Relaxed structures from a DFT study of interstitial Ru in In3AlAs4 (P-43m)

They can include metastable forms and reference structures, such as a clean host or a free molecule. Learned potentials proposed many of the starting structures, and made any amorphous part.

A periodic cell (Al6As24In18Ru, charge +2), relaxed in r2SCAN+rVV10:
49
Lattice="-5.9727 -5.9727 5.9727 -5.9727 5.9727 5.9727 -5.9727 0 -11.9455" pbc="T T T"
In -8.942 0.04 -8.974
As -7.395 1.44 -7.376
In -9.12 -2.861 -6.098
In -8.982 3.026 -5.989
Al -11.908 5.946 -5.972
Al -5.992 -0.004 -5.941
As -10.41 -4.568 -4.553
As -7.386 -1.564 -4.563
As -13.353 -1.419 -4.516
As -10.504 1.434 -4.534
As -4.547 1.438 -4.549
As -13.34 4.547 -4.502
In -11.92 -3.014 -2.995
In -8.937 -0.039 -3.027
In -2.947 0.048 -2.994
In -5.822 -2.844 -2.852
In -11.958 2.945 -2.948
As -10.465 -1.473 -1.483
As -7.417 1.436 -1.47
As -10.587 4.486 -1.352
As -4.448 -1.328 -1.339
As -13.418 1.413 -1.327
In -8.939 -3.033 -0.055
Al -11.869 -0.076 -0.093
Al -5.997 0.042 0.011
In -8.972 2.958 0.003
As -7.439 -1.426 1.388
As -13.363 -1.33 1.417
Ru -13.343 1.421 1.407
As -10.62 1.419 1.434
As -4.548 1.451 1.432
As -7.423 4.553 1.404
In -6.011 -2.986 2.947
In -11.921 -2.944 2.995
In -9.013 -0.049 2.991
In -6.007 2.98 2.964
In -15.039 -0.123 3.105
As -13.317 1.408 4.419
As -4.637 -1.333 4.457
As -7.451 1.433 4.511
As -4.583 4.514 4.527
As -7.36 -4.533 4.571
As -10.493 -1.464 4.577
Al -11.916 -0.023 5.948
In -8.926 -2.996 5.999
Al -6.011 0.047 5.981
In -8.921 2.984 6.01
As -10.515 1.435 7.401
In -9.003 -0.043 8.981

A periodic cell (Al6As24In18Ru, charge +4), relaxed in r2SCAN+rVV10:
49
Lattice="-5.9727 -5.9727 5.9727 -5.9727 5.9727 5.9727 -5.9727 0 -11.9455" pbc="T T T"
As -7.352 1.363 -7.486
In -8.916 -2.807 -5.962
Al -11.93 -0.011 -5.972
In -8.973 2.766 -6.011
Al -5.992 0.033 -5.946
As -10.588 -4.624 -4.626
As -4.569 1.488 -4.577
As -7.352 -1.4 -4.485
As -10.55 1.368 -4.477
In -11.813 3.149 -3.074
In -8.915 0.025 -2.956
In -3.065 0.02 -3.016
In -5.927 -2.961 -2.948
In -11.933 -2.868 -2.859
In -5.829 2.942 -2.832
As -13.419 1.345 -1.513
As -10.439 -1.384 -1.368
As -4.541 -1.389 -1.415
As -7.4 1.458 -1.4
As -10.508 4.552 -1.34
As -16.128 -1.081 -1.082
Al -5.974 0.011 0.016
Al -0.207 -0.011 -0.025
In -8.925 2.979 0.046
In -8.912 -2.959 0.058
Al -11.841 0.052 0.051
Ru -14.616 0.327 0.327
As -13.417 -1.502 1.36
As -1.513 -1.48 1.425
As -4.501 1.441 1.417
As -7.351 -1.421 1.464
As -10.483 1.466 1.49
As -7.405 4.611 1.45
In -6.119 2.858 2.836
In -5.96 -2.999 3.007
In -8.887 0.02 2.979
In -3.006 -0.016 2.962
In -14.9 0.022 3.162
As -7.455 -4.547 4.466
As -4.55 -1.415 4.528
As -10.465 -1.345 4.565
As -13.333 1.484 4.579
As -7.375 1.461 4.604
In -8.964 -3.016 5.913
In -9.023 2.968 5.943
Al -11.948 0.009 5.972
As -7.331 -1.534 7.316
As -10.553 1.439 7.38
In -8.945 -0.07 8.718

A periodic cell (Al6As24In18Ru, charge +4, atomic moments summing to 1.6 μB), relaxed in r2SCAN+rVV10:
49
Lattice="-5.9727 -5.9727 5.9727 -5.9727 5.9727 5.9727 -5.9727 0 -11.9455" pbc="T T T"
As -7.353 1.388 -7.451
As -10.551 -1.446 -7.359
Al -5.973 0.006 -5.952
In -8.899 2.895 -5.997
In -8.931 -2.883 -5.94
Al -11.913 0.017 -5.935
As -10.52 -4.712 -4.673
As -13.315 -1.472 -4.554
As -4.53 1.451 -4.589
As -7.329 -1.445 -4.507
As -10.457 1.411 -4.512
In -11.783 3.115 -3.093
In -8.852 0.019 -2.983
In -3.051 0.004 -2.974
In -11.915 -2.939 -2.917
In -5.777 2.868 -2.817
As -10.382 -1.441 -1.458
As -4.542 -1.427 -1.396
As -13.285 1.402 -1.391
As -7.378 1.44 -1.378
As -10.488 4.534 -1.357
As -16.482 -1.233 -1.199
In -8.886 -2.972 0.037
Ru -14.727 0.021 0.029
Al -11.696 0.012 0.007
Al -5.955 -0.008 0.042
Al -0.343 0.008 0.053
In -8.877 3.007 0.06
As -13.271 -1.375 1.401
As -1.563 -1.489 1.525
As -7.345 -1.443 1.476
As -10.411 1.456 1.482
As -4.51 1.45 1.452
As -7.377 4.61 1.494
In -6.036 2.92 2.935
In -5.968 -3.018 3.028
In -8.846 0.018 3.01
In -3.058 -0.004 3.045
In -11.878 2.974 3.012
In -14.889 0.005 3.118
As -7.506 -4.499 4.521
As -10.485 -1.333 4.555
As -13.32 1.459 4.568
As -7.36 1.468 4.634
In -8.994 -2.948 5.975
Al -11.942 0.007 6.005
In -9.015 2.955 5.99
As -10.523 1.41 7.449
In -8.928 -0.05 8.882

A periodic cell (Al6As24In18Ru, charge +4, atomic moments summing to 3.1 μB), relaxed in r2SCAN+rVV10:
49
Lattice="-5.9727 -5.9727 5.9727 -5.9727 5.9727 5.9727 -5.9727 0 -11.9455" pbc="T T T"
As -7.377 1.404 -7.406
In -8.946 -2.86 -5.957
Al -11.894 0.027 -5.987
In -8.943 2.899 -5.959
Al -5.98 0.024 -5.917
As -13.293 -1.467 -4.603
As -4.537 1.47 -4.558
As -10.498 -4.603 -4.533
As -7.365 -1.428 -4.497
As -10.492 1.399 -4.498
In -11.86 3.077 -3.088
In -8.884 0.026 -2.953
In -3.022 0.023 -2.971
In -11.993 -2.882 -2.851
As -10.421 -1.419 -1.413
As -4.548 -1.406 -1.428
As -16.455 -1.349 -1.398
As -13.362 1.37 -1.409
As -7.38 1.466 -1.399
As -10.568 4.503 -1.343
Ru -14.906 0.027 0.021
Al -11.784 0.014 0.029
Al -5.952 0.013 0.013
Al -0.14 0.013 0.001
In -8.915 2.991 0.044
In -8.9 -2.97 0.054
As -4.504 1.454 1.427
As -7.411 4.622 1.441
As -13.36 -1.368 1.451
As -7.359 -1.403 1.451
As -1.485 -1.425 1.452
As -10.462 1.456 1.48
In -6.073 2.926 2.861
In -5.971 -2.973 2.993
In -8.879 0.027 3
In -3.006 0.026 2.999
In -11.906 2.99 3.003
In -11.81 -3.022 3.112
In -14.933 -0.013 3.204
As -7.413 -4.514 4.515
As -4.544 -1.421 4.529
As -10.462 -1.351 4.562
As -13.329 1.469 4.576
As -7.359 1.481 4.596
In -8.962 -2.982 5.947
In -8.981 3.011 5.946
Al -11.926 0.012 5.983
As -10.528 1.477 7.39
In -8.937 -0.016 8.758

A periodic cell (Al6As24In18Ru, atomic moments summing to 1.8 μB), relaxed in r2SCAN+rVV10:
49
Lattice="-5.9727 -5.9727 5.9727 -5.9727 5.9727 5.9727 -5.9727 0 -11.9455" pbc="T T T"
In -8.957 0.007 -8.96
As -7.412 1.452 -7.414
In -8.996 -2.921 -5.991
Al -5.977 0.054 -5.971
In -8.976 2.996 -5.972
As -10.516 -4.564 -4.558
As -7.397 -1.371 -4.551
As -10.539 1.446 -4.538
As -4.53 1.455 -4.543
In -11.951 -2.996 -3.019
In -5.928 -2.892 -2.953
In -14.947 -0.005 -2.963
In -8.963 0.036 -2.99
In -2.976 0.02 -3
In -11.977 2.983 -2.97
In -5.974 2.992 -2.972
As -10.47 -1.477 -1.479
As -4.508 -1.39 -1.398
As -13.371 1.406 -1.404
As -7.408 1.44 -1.414
As -10.56 4.521 -1.382
Al -11.879 -0.083 -0.065
In -8.919 -3.01 -0.023
Al -5.985 0.014 0.016
In -8.966 2.984 0.027
As -13.361 -1.441 1.42
As -7.407 -1.427 1.429
As -1.437 -1.427 1.432
Ru -13.284 1.319 1.381
As -10.534 1.407 1.418
As -4.544 1.433 1.436
As -7.399 4.553 1.428
In -5.98 -2.989 2.975
In -15.005 -0.075 3.04
In -8.984 -0.01 2.989
In -5.986 2.982 2.979
As -7.399 -4.538 4.543
As -4.572 -1.403 4.527
As -13.348 1.408 4.501
As -7.415 1.428 4.533
As -4.564 4.532 4.537
As -10.509 -1.443 4.559
In -8.953 -2.994 5.981
Al -11.934 -0.003 5.963
Al -5.993 0.016 5.982
In -8.951 2.973 5.983
Al -5.977 5.963 5.962
As -7.414 -1.418 7.406
As -10.514 1.428 7.406

A periodic cell (Al6As24In18Ru, charge -2), relaxed in r2SCAN+rVV10:
49
Lattice="-5.9727 -5.9727 5.9727 -5.9727 5.9727 5.9727 -5.9727 0 -11.9455" pbc="T T T"
Al -5.977 0.003 -11.929
In -8.935 0.053 -8.963
As -7.357 1.479 -7.442
In -9.018 -2.775 -6.066
Al -5.931 0.106 -5.958
In -8.966 2.92 -5.957
Al -11.963 0.055 -5.914
As -13.361 -1.448 -4.553
As -7.433 -1.223 -4.581
As -10.545 -4.659 -4.476
As -10.55 1.469 -4.468
As -4.484 1.482 -4.507
In -11.85 -2.957 -3.029
In -11.983 3.139 -2.987
In -3.105 -0.079 -2.886
In -14.849 0.013 -2.947
In -8.958 0.07 -2.908
As -4.794 -1.594 -1.602
As -13.126 1.337 -1.532
As -10.456 -1.469 -1.405
As -16.447 -1.417 -1.407
As -7.352 1.456 -1.372
As -10.503 4.547 -1.353
In -8.881 -2.993 0.018
Al -5.895 -0.051 -0.029
Al -11.85 -0.043 0.071
In -8.907 2.996 0.053
Ru -14.189 0.87 0.618
As -13.36 -1.522 1.421
As -1.509 -1.404 1.371
As -4.543 1.446 1.428
As -7.366 -1.408 1.462
As -10.35 1.356 1.45
As -7.405 4.585 1.493
In -12.64 2.365 2.216
In -11.914 -2.961 3.035
In -5.991 -3.021 2.977
In -5.959 3.01 3.004
In -14.841 -0.039 3.145
In -8.858 0.01 3.084
As -7.414 -4.583 4.526
As -4.635 -1.329 4.48
As -10.475 -1.411 4.592
As -13.252 1.437 4.641
As -7.39 1.511 4.627
In -9.108 3.078 5.9
In -8.926 -3.013 5.972
Al -11.887 0 6.063
As -10.448 1.427 7.457

A periodic cell (Al6As24In18Ru, charge -4), relaxed in r2SCAN+rVV10:
49
Lattice="-5.9727 -5.9727 5.9727 -5.9727 5.9727 5.9727 -5.9727 0 -11.9455" pbc="T T T"
In -8.802 -0.01 -8.949
As -7.251 1.566 -7.517
As -10.47 -1.396 -7.4
Al -6.069 0.034 -5.994
In -8.88 2.939 -5.965
In -9.231 -2.987 -5.626
As -11.026 -4.779 -4.88
As -7.05 -1.649 -4.596
As -13.353 4.372 -4.56
As -13.17 -1.523 -4.483
As -10.417 1.342 -4.52
In -3.031 0.055 -3.277
Ru -8.495 -3.027 -2.961
In -8.925 -0.343 -2.987
In -14.773 -0.059 -2.987
In -6.021 2.989 -2.995
In -11.261 -2.883 -2.871
In -11.892 2.864 -2.902
As -7.428 1.361 -1.475
As -10.547 4.605 -1.456
As -4.4 -1.312 -1.424
As -13.611 1.599 -1.314
As -10.872 -0.835 -1.16
In -9.169 -2.667 -0.33
In -9.008 2.961 -0.074
Al -5.929 0.023 -0.027
Al -12.262 0.336 0.339
As -10.573 -4.398 1.27
As -7.342 -1.499 1.32
As -7.351 4.476 1.33
As -4.422 1.364 1.381
As -13.565 -1.35 1.595
As -10.499 1.534 1.603
In -15.256 0.294 2.839
In -8.895 -0.086 2.887
In -5.939 2.88 2.867
In -5.885 -3.006 2.952
In -11.838 2.877 3.387
As -7.419 -4.65 4.343
As -4.468 4.371 4.389
As -10.385 -1.54 4.511
As -7.405 1.401 4.485
As -13.533 1.247 4.762
Al -6.125 5.634 5.643
Al -11.829 -0.054 5.871
In -8.765 -3.045 5.97
Al -5.965 0.015 5.959
In -8.972 2.926 5.957
As -10.45 1.323 7.406

A periodic cell (Al6As24In18Ru, charge -3, atomic moments summing to 0.5 μB), relaxed in r2SCAN+rVV10:
49
Lattice="-5.9727 -5.9727 5.9727 -5.9727 5.9727 5.9727 -5.9727 0 -11.9455" pbc="T T T"
As -7.355 1.482 -7.485
In -8.985 -2.775 -6.064
Al -5.941 0.145 -5.967
Al -11.987 0.039 -5.918
In -8.967 2.852 -5.948
As -7.434 -1.169 -4.581
As -10.55 -4.682 -4.498
As -10.602 1.468 -4.46
In -11.817 -2.96 -3.043
In -12.012 3.153 -2.967
In -3.105 -0.093 -2.905
In -14.829 0.008 -2.938
In -8.974 0.104 -2.913
As -4.803 -1.598 -1.612
As -13.107 1.313 -1.537
As -16.42 -1.422 -1.389
As -10.458 -1.449 -1.388
As -7.349 1.466 -1.378
As -10.5 4.571 -1.357
In -8.881 -2.997 0.016
Al -5.897 -0.056 -0.033
Al -0.009 -0.007 0.007
In -8.917 2.991 0.045
Al -11.85 -0.021 0.122
Ru -14.173 0.879 0.625
As -13.4 -1.541 1.399
As -1.523 -1.415 1.352
As -4.554 1.449 1.417
As -10.461 -4.478 1.467
As -7.355 -1.415 1.459
As -10.333 1.377 1.49
As -7.4 4.565 1.494
In -12.663 2.379 2.214
In -5.978 -3.017 2.982
In -11.933 -2.94 3.02
In -2.973 0.045 2.962
In -5.94 3.022 3.024
In -14.814 -0.013 3.143
In -8.839 -0.002 3.086
As -7.414 -4.598 4.507
As -4.63 -1.33 4.492
As -10.477 -1.409 4.595
As -7.388 1.509 4.624
As -13.228 1.438 4.675
In -9.123 3.066 5.897
In -8.922 -3.025 5.956
Al -11.885 -0.009 6.09
As -7.391 -1.468 7.385
As -10.441 1.414 7.473

A periodic cell (Al6As24In18Ru, charge -1, atomic moments summing to 0.8 μB), relaxed in r2SCAN+rVV10:
49
Lattice="-5.9727 -5.9727 5.9727 -5.9727 5.9727 5.9727 -5.9727 0 -11.9455" pbc="T T T"
In -8.945 0.046 -8.969
As -7.367 1.466 -7.436
In -8.996 -2.738 -6.032
Al -5.924 0.106 -5.962
In -8.953 2.947 -5.968
Al -11.955 0.062 -5.932
As -7.396 -1.237 -4.559
As -10.523 1.461 -4.486
As -10.558 -4.685 -4.431
In -11.891 -2.947 -3.015
In -14.872 -0.015 -2.962
In -11.973 3.093 -3.008
In -3.106 -0.076 -2.886
In -8.945 0.072 -2.913
As -4.796 -1.598 -1.613
As -13.174 1.324 -1.511
As -10.433 -1.487 -1.424
As -16.463 -1.435 -1.422
As -7.351 1.481 -1.396
As -10.535 4.503 -1.334
Al -5.888 -0.039 -0.053
In -8.863 -2.973 0.04
Al -11.787 -0.011 0.014
In -8.892 3.001 0.062
Ru -14.275 0.853 0.656
As -13.381 -1.448 1.422
As -1.5 -1.414 1.384
As -10.355 1.364 1.447
As -4.537 1.443 1.418
As -10.451 -4.487 1.452
As -7.352 -1.383 1.462
As -7.402 4.598 1.492
In -12.641 2.346 2.245
In -5.992 -3.027 2.966
In -11.898 -2.944 3.004
In -5.97 2.996 2.982
In -8.865 0.003 3.088
In -14.874 -0.037 3.241
As -7.411 -4.582 4.525
As -4.633 -1.345 4.481
As -10.473 -1.416 4.591
As -7.393 1.512 4.616
As -13.251 1.443 4.658
In -9.1 3.087 5.89
In -8.922 -3.015 5.971
Al -5.984 5.957 5.971
Al -11.87 -0.002 6.068
As -7.381 -1.437 7.379
As -10.436 1.437 7.45

A periodic cell (Al6As24In18Ru, charge +1, atomic moments summing to 0.9 μB), relaxed in r2SCAN+rVV10:
49
Lattice="-5.9727 -5.9727 5.9727 -5.9727 5.9727 5.9727 -5.9727 0 -11.9455" pbc="T T T"
As -7.423 -1.465 -10.446
In -8.973 0.015 -8.934
As -7.454 1.438 -7.333
In -9.164 -2.979 -5.976
Al -5.995 -0.025 -5.963
Al -11.974 0.035 -5.937
In -9.01 3.044 -5.932
As -7.377 -1.572 -4.57
As -4.545 1.442 -4.594
As -10.68 -4.549 -4.523
As -10.523 1.436 -4.493
In -8.915 -0.049 -3.033
In -2.961 0.047 -3.045
In -12.045 -2.963 -2.935
In -14.993 -0.001 -2.923
In -11.965 2.956 -2.897
As -10.467 -1.469 -1.485
As -7.36 1.426 -1.503
As -4.424 -1.349 -1.369
As -10.526 4.512 -1.375
As -13.409 1.409 -1.3
In -8.908 -3.052 -0.105
Al -11.809 -0.039 -0.049
Al -5.967 0.025 -0.008
Al -0.094 -0.038 0.003
In -8.884 2.971 -0.033
As -7.401 -1.457 1.36
As -13.352 -1.321 1.414
Ru -13.257 1.404 1.419
As -10.448 1.431 1.409
As -4.549 1.438 1.444
As -7.377 4.568 1.39
In -5.997 -2.98 2.962
In -11.902 -2.93 2.958
In -15.104 -0.025 2.986
In -8.922 -0.037 2.964
In -5.989 2.996 2.975
In -11.732 3.094 3.056
As -13.3 1.4 4.366
As -7.416 -4.526 4.537
As -10.462 -1.44 4.535
As -4.617 -1.384 4.528
As -7.408 1.432 4.531
As -4.608 4.543 4.569
Al -11.911 -0.013 5.905
In -8.952 -2.99 6
In -8.936 2.951 6.013
As -7.443 -1.387 7.442
As -10.537 1.425 7.403

A periodic cell (Al6As24In18Ru, charge +1, atomic moments summing to 2.4 μB), relaxed in r2SCAN+rVV10:
49
Lattice="-5.9727 -5.9727 5.9727 -5.9727 5.9727 5.9727 -5.9727 0 -11.9455" pbc="T T T"
As -7.424 1.4 -7.384
In -8.969 -2.832 -5.977
Al -5.943 0.027 -5.954
In -8.998 2.919 -5.964
As -10.548 -4.391 -4.558
As -13.32 -1.453 -4.586
As -4.508 1.455 -4.553
As -7.35 -1.399 -4.533
As -10.556 1.421 -4.501
As -13.338 4.539 -4.545
In -8.93 0.006 -3.01
In -2.972 0.002 -3.007
In -12.006 -2.938 -2.871
In -12.019 2.939 -2.926
In -5.939 2.911 -2.912
As -4.546 -1.417 -1.469
As -10.458 -1.411 -1.441
As -7.425 1.416 -1.401
As -10.555 4.517 -1.414
As -13.514 1.311 -1.313
In -8.924 -2.97 -0.001
Al -17.89 0.012 -0.005
Al -11.838 0.016 0.011
Al -5.956 -0.01 -0.013
In -8.925 3.033 0.009
Ru -15.195 -0.308 0.3
As -13.217 -1.435 1.427
As -7.369 -1.432 1.429
As -4.51 1.439 1.371
As -10.467 1.475 1.429
As -7.36 4.571 1.423
In -2.969 0.02 2.924
In -6.032 2.878 2.918
In -5.969 -3.003 2.988
In -14.962 -0.017 3.042
In -8.945 -0.009 2.954
In -11.942 2.966 2.984
As -7.395 -4.555 4.533
As -10.5 -1.412 4.523
As -4.543 -1.376 4.472
As -13.378 1.423 4.535
As -7.426 1.418 4.554
In -8.936 -2.97 5.927
Al -5.95 0.008 5.945
In -8.947 3.044 5.936
Al -11.917 0.015 5.953
As -10.507 1.487 7.349
In -8.956 -0.007 8.806
As -10.556 -1.418 10.375

A periodic cell (Al6As24In18Ru, charge +3, atomic moments summing to 0.8 μB), relaxed in r2SCAN+rVV10:
49
Lattice="-5.9727 -5.9727 5.9727 -5.9727 5.9727 5.9727 -5.9727 0 -11.9455" pbc="T T T"
As -7.365 1.369 -7.467
In -8.931 -2.821 -6.011
Al -11.934 -0.014 -5.964
In -8.957 2.798 -6
Al -5.996 0.023 -5.947
As -10.61 -4.571 -4.612
As -13.305 -1.514 -4.588
As -4.567 1.476 -4.571
As -7.367 -1.417 -4.506
As -10.521 1.367 -4.505
In -5.944 -2.975 -2.961
In -8.912 0.012 -2.966
In -3.061 0.017 -3.008
In -11.812 3.07 -3.037
In -11.908 -2.925 -2.878
As -13.396 1.412 -1.522
As -10.462 -1.379 -1.392
As -4.553 -1.401 -1.421
As -7.402 1.46 -1.403
As -10.509 4.56 -1.36
As -16.127 -1.058 -1.057
In -8.939 -2.956 0.034
Al -11.882 0.024 0.043
Al -5.979 0.011 0.011
Al -0.193 0.005 0.002
In -8.938 2.984 0.041
Ru -14.618 0.366 0.362
As -13.363 -1.526 1.369
As -4.492 1.438 1.41
As -7.368 -1.426 1.453
As -10.497 1.453 1.469
As -7.399 4.607 1.452
In -6.108 2.855 2.841
In -5.971 -3.005 2.997
In -8.896 0.029 2.974
In -2.991 -0.021 2.962
In -11.817 -3.016 3.124
In -14.853 -0.048 3.127
As -7.46 -4.546 4.482
As -4.571 -1.403 4.511
As -10.467 -1.347 4.564
As -13.352 1.473 4.573
As -7.38 1.466 4.609
In -8.951 -2.987 5.929
Al -11.947 0.021 5.969
In -9.014 2.992 5.962
As -10.544 1.44 7.382
As -7.45 4.48 7.423
In -8.936 -0.035 8.767

A periodic cell (Al6As24In18Ru, charge +3, atomic moments summing to 2.4 μB), relaxed in r2SCAN+rVV10:
49
Lattice="-5.9727 -5.9727 5.9727 -5.9727 5.9727 5.9727 -5.9727 0 -11.9455" pbc="T T T"
As -10.537 -1.43 -7.379
As -7.375 1.418 -7.429
In -8.943 -2.913 -5.963
Al -11.91 0.026 -5.95
Al -5.983 0.015 -5.954
In -8.932 2.944 -5.994
As -10.544 -4.658 -4.662
As -13.305 -1.467 -4.556
As -4.547 1.461 -4.578
As -7.362 -1.439 -4.526
As -10.469 1.431 -4.52
In -11.846 3.097 -3.087
In -8.876 0.026 -2.987
In -3.053 0.015 -2.992
In -11.908 -2.945 -2.909
In -5.821 2.923 -2.842
As -13.307 1.417 -1.457
As -10.41 -1.42 -1.442
As -4.552 -1.416 -1.414
As -7.381 1.447 -1.391
As -10.516 4.544 -1.385
As -16.48 -1.242 -1.265
In -8.905 -2.967 0.037
Al -11.791 0.02 -0.008
Al -5.963 0.007 0.029
Al -0.29 0.03 0.013
In -8.909 3.009 0.032
Ru -14.699 -0.006 0.067
As -4.521 1.464 1.447
As -13.252 -1.419 1.475
As -7.361 -1.42 1.463
As -1.547 -1.446 1.483
As -10.452 1.456 1.454
As -7.4 4.613 1.461
In -6.027 2.966 2.931
In -5.971 -2.989 3.012
In -8.878 0.037 2.996
In -3.043 0.019 3.029
In -11.901 2.987 2.994
In -14.938 0.033 3.09
As -7.501 -4.488 4.499
As -10.472 -1.34 4.566
As -13.347 1.465 4.55
As -7.362 1.481 4.61
In -8.979 -2.948 5.977
Al -11.953 0.018 5.98
In -9.011 2.979 5.977
As -10.538 1.436 7.419
In -8.95 -0.039 8.847

A periodic cell (Al6As24In18Ru, atomic moments summing to 1.8 μB), relaxed in r2SCAN+rVV10:
49
Lattice="-5.9727 -5.9727 5.9727 -5.9727 5.9727 5.9727 -5.9727 0 -11.9455" pbc="T T T"
As -7.399 1.384 -7.4
In -9.008 -3.012 -5.999
In -8.961 2.973 -6.017
Al -6.091 -0.112 -5.892
As -10.563 -4.565 -4.569
As -10.529 1.432 -4.578
As -4.582 1.399 -4.577
As -7.489 -1.505 -4.486
In -11.99 -2.925 -3.046
In -8.997 0.023 -2.988
In -3 -0.013 -3.035
In -11.956 2.993 -3.021
As -13.398 1.442 -1.458
As -7.406 1.434 -1.454
As -10.554 -1.393 -1.426
As -4.552 -1.428 -1.45
As -10.565 4.537 -1.419
Ru -10.66 -4.665 -1.335
In -8.935 -2.932 0.008
Al -11.973 0.036 -0.01
Al -5.977 0.005 -0.029
In -8.965 2.989 -0.025
As -13.371 -1.448 1.386
As -7.391 -1.411 1.435
As -10.53 1.443 1.422
As -4.551 1.423 1.411
As -7.405 4.518 1.421
In -14.915 -0.046 2.917
In -11.944 -2.991 2.957
In -5.978 -2.998 2.98
In -8.984 0.001 2.967
In -2.979 -0.01 2.952
In -11.958 2.957 3.011
In -5.98 2.967 2.975
As -7.424 -4.556 4.509
As -10.53 -1.431 4.526
As -4.556 -1.423 4.519
As -13.395 1.396 4.55
As -7.42 1.42 4.522
As -4.56 4.535 4.521
In -8.983 -3.008 5.934
Al -5.984 -0.001 5.947
In -8.984 2.97 5.946
Al -6.008 5.952 5.944
Al -11.961 -0.023 5.974
As -7.452 -1.414 7.359
As -10.536 1.424 7.385
As -7.425 4.522 7.364
In -8.985 0.005 8.949

A periodic cell (Al6As24In18Ru, atomic moments summing to 1.7 μB), relaxed in r2SCAN+rVV10:
49
Lattice="-5.9727 -5.9727 5.9727 -5.9727 5.9727 5.9727 -5.9727 0 -11.9455" pbc="T T T"
As -7.426 1.431 -7.441
As -10.542 4.496 -7.371
In -9.002 -2.955 -6.008
Al -5.997 0.025 -6.006
In -8.973 2.944 -5.955
As -10.502 -4.553 -4.581
As -7.434 -1.4 -4.599
As -10.517 1.406 -4.52
As -4.555 1.405 -4.544
In -11.932 -3.023 -3.024
In -8.958 -0.023 -2.972
In -2.984 -0.043 -3
In -11.951 3 -3.023
In -14.706 -0.2 -2.763
As -10.563 -1.428 -1.456
As -4.629 -1.449 -1.451
As -7.424 1.464 -1.467
As -13.317 1.481 -1.371
As -10.539 4.552 -1.44
In -9.031 -3.01 -0.037
Al -11.915 0.016 0.019
Al -6.012 0.041 -0.041
In -8.97 2.997 -0.019
Ru -5.706 -3.444 0.345
As -7.411 -1.444 1.34
As -13.368 -1.435 1.399
As -10.46 1.407 1.433
As -4.555 1.415 1.409
As -7.401 4.552 1.384
In -14.951 -0.039 2.948
In -11.976 2.974 2.873
In -5.975 2.992 2.933
In -11.942 -2.98 2.96
In -5.993 -3.035 3.004
In -8.939 -0.05 3.016
In -3.003 -0.024 2.957
As -10.566 -1.417 4.543
As -4.592 -1.415 4.514
As -7.384 1.44 4.512
As -13.412 1.477 4.467
As -7.453 -4.552 4.556
Al -5.986 -5.957 5.961
In -9.011 -2.974 5.963
Al -5.976 0.026 5.965
Al -11.953 0.083 5.971
In -8.966 2.959 5.951
As -7.372 -1.469 7.364
As -7.413 4.541 7.365
As -10.26 1.205 7.61

A periodic cell (Al12As48In36Ru, charge +2), relaxed in r2SCAN+rVV10:
97
Lattice="5.9727 11.9455 5.9727 5.9727 5.9727 -11.9455 -5.9727 11.9455 -5.9727" pbc="T T T"
In 2.856 17.794 -14.8
As 4.527 13.396 -13.383
As 1.34 16.394 -13.288
In 2.997 20.899 -11.993
Al 5.946 11.972 -11.938
In 2.987 14.898 -11.888
Al -0.026 17.917 -11.907
Al 5.967 23.919 -11.919
As 4.565 10.486 -10.534
As 1.401 13.347 -10.481
As -1.45 16.464 -10.498
As 4.559 16.493 -10.528
As 7.388 19.339 -10.521
As 1.443 19.352 -10.537
As 4.555 22.44 -10.537
In 6.014 8.947 -8.964
In 3.024 11.938 -8.973
In 5.983 14.926 -8.952
In 3.02 17.948 -8.978
In 8.952 17.906 -8.958
In 0.007 20.906 -8.959
In 5.975 20.901 -8.953
In 2.978 23.862 -8.978
In 5.923 26.841 -8.976
In 0.007 14.941 -8.918
In 8.949 23.885 -8.949
As 1.484 10.46 -7.457
As 4.566 7.374 -7.427
As 7.385 10.518 -7.389
As 4.53 13.378 -7.385
As 1.455 16.511 -7.433
As 7.401 16.483 -7.399
As 10.518 19.335 -7.389
As 4.548 19.355 -7.387
As 1.427 22.454 -7.401
As 7.395 22.461 -7.394
As 4.523 25.289 -7.405
As -1.429 13.358 -7.304
Al 0.084 11.855 -6.057
In -3.123 15.05 -6.097
Al -0.001 5.971 -5.972
In 3.025 8.939 -5.983
In -3.007 9 -5.987
Al 5.965 11.959 -5.955
In 2.951 14.949 -5.986
In 8.964 14.919 -5.992
Al 0.016 17.871 -5.992
Al 5.962 17.898 -5.977
In 2.971 20.901 -5.966
In 8.946 20.891 -5.978
Al 5.958 23.879 -5.968
As 1.408 7.436 -4.56
As -4.443 13.343 -4.568
Ru -1.403 13.348 -4.566
As -1.407 16.364 -4.572
As 10.521 16.491 -4.558
As 1.412 19.318 -4.554
As 7.393 19.325 -4.555
As 4.53 10.527 -4.539
As -1.426 10.613 -4.547
As 1.332 13.365 -4.55
As 7.41 13.375 -4.545
As 4.533 16.472 -4.537
As 4.527 22.471 -4.526
In 2.989 6.015 -3.019
In 0.012 8.998 -2.967
In 2.952 11.926 -2.969
In 5.979 14.927 -2.987
In -2.985 17.856 -2.99
In 8.949 17.904 -2.997
In 3.026 17.965 -3
In -0.024 20.873 -3.015
In 5.966 20.886 -3.015
In 2.958 23.871 -2.955
In 0.128 15.059 -2.857
As 1.339 4.618 -1.521
As -1.401 13.346 -1.539
As -1.432 19.315 -1.451
As 1.393 22.433 -1.453
As 4.559 7.376 -1.426
As 1.456 10.486 -1.399
As 4.541 13.365 -1.443
As 7.395 16.491 -1.427
As 4.554 19.381 -1.401
As 1.525 16.571 -1.346
In 3.016 8.926 0.02
Al 0.022 11.925 -0.027
Al 5.972 11.932 -0.006
In 3.019 14.896 0.031
In 8.948 14.92 -0.015
Al 0.018 23.867 -0.017
As 1.442 7.373 1.436
As 4.543 10.518 1.427
As 7.407 13.364 1.429
As 4.539 16.5 1.432
As 1.446 19.367 1.439
In 5.933 14.895 2.952
